Relaxed point defects in W3MoSe8 (P-6m2)

Each is one defect in a periodic cell, named by the atoms that it adds and removes. Nearby atoms may have rearranged, and its site needn't be the most stable one. Unless it was free, the lattice is the bulk crystal's, which may come from another functional.

N in place of one Se atom (Mo9NSe71W27, charge -1), loosely relaxed in HSE06:
108
Lattice="9.9036 0 0 4.9518 8.5767 0 0 0 26.271" pbc="T T T"
W 4.947 2.852 0.01
W 8.25 2.852 0.007
W 11.549 2.852 0.007
W 6.598 5.714 0.007
W 9.899 5.712 0.007
W 13.201 5.714 0.008
W 4.948 8.571 0.001
W 8.247 8.57 0.007
W 11.552 8.57 0.007
Se 8.253 4.763 1.649
Se 11.555 4.763 1.649
Se 9.904 7.623 1.649
Se 3.299 1.903 1.652
Se 6.605 1.903 1.651
Se 9.904 1.9 1.651
Se 4.952 4.766 1.652
Se 6.599 7.625 1.651
Se 13.21 7.625 1.651
Se 8.301 2.809 4.922
Se 11.516 2.813 4.919
Se 4.954 2.858 4.903
Se 9.909 5.719 4.887
Se 6.585 5.779 4.922
Se 13.233 5.77 4.918
Se 8.199 8.564 4.918
Se 11.615 8.571 4.916
N 4.951 8.572 5.598
W 3.308 1.91 6.542
W 6.612 1.914 6.546
W 4.964 4.766 6.547
W 8.28 4.78 6.539
W 11.543 4.785 6.538
W 9.916 7.601 6.538
W 9.913 1.75 6.581
W 6.477 7.706 6.581
W 13.332 7.696 6.58
Se 4.954 2.856 8.187
Se 8.281 2.853 8.172
Se 11.54 2.856 8.169
Se 6.615 5.738 8.173
Se 9.911 5.72 8.182
Se 13.202 5.727 8.172
Se 8.25 8.563 8.168
Se 11.562 8.566 8.172
Se 4.948 8.569 8.403
Se 3.299 1.903 11.48
Se 6.601 1.903 11.481
Se 9.902 1.906 11.483
Se 4.95 4.764 11.481
Se 8.25 4.762 11.483
Se 11.553 4.762 11.483
Se 6.602 7.621 11.483
Se 9.902 7.623 11.483
Se 13.2 7.62 11.483
Mo 4.947 2.854 13.118
Mo 8.248 2.853 13.121
Mo 11.549 2.853 13.121
Mo 6.597 5.712 13.122
Mo 9.898 5.713 13.12
Mo 13.199 5.711 13.122
Mo 8.248 8.571 13.122
Mo 11.548 8.572 13.122
Mo 14.85 8.571 13.119
Se 3.301 1.905 14.753
Se 6.6 1.905 14.754
Se 9.902 1.903 14.755
Se 4.95 4.762 14.754
Se 8.252 4.764 14.755
Se 11.551 4.763 14.756
Se 6.6 7.622 14.755
Se 9.902 7.621 14.756
Se 13.204 7.622 14.755
Se 0.001 0.001 18.053
Se 3.302 0.001 18.052
Se 6.604 0.001 18.052
Se 1.652 2.859 18.052
Se 4.953 2.859 18.05
Se 8.255 2.859 18.052
Se 3.303 5.719 18.052
Se 6.604 5.719 18.052
Se 9.905 5.718 18.051
W 3.307 1.911 19.693
W 6.608 1.911 19.693
W 9.909 1.911 19.694
W 4.958 4.769 19.693
W 8.259 4.77 19.693
W 11.56 4.77 19.693
W 6.608 7.629 19.694
W 9.909 7.629 19.693
W 13.211 7.629 19.694
Se 0.001 0 21.335
Se 3.303 0.001 21.334
Se 6.603 0.001 21.334
Se 1.652 2.859 21.334
Se 4.953 2.859 21.334
Se 8.254 2.86 21.334
Se 3.303 5.718 21.334
Se 6.603 5.718 21.334
Se 9.905 5.719 21.334
Se 3.302 1.905 24.64
Se 6.602 1.905 24.641
Se 9.905 1.906 24.635
Se 4.952 4.763 24.641
Se 8.254 4.763 24.639
Se 11.555 4.764 24.639
Se 6.604 7.622 24.635
Se 9.904 7.622 24.639
Se 13.204 7.622 24.635
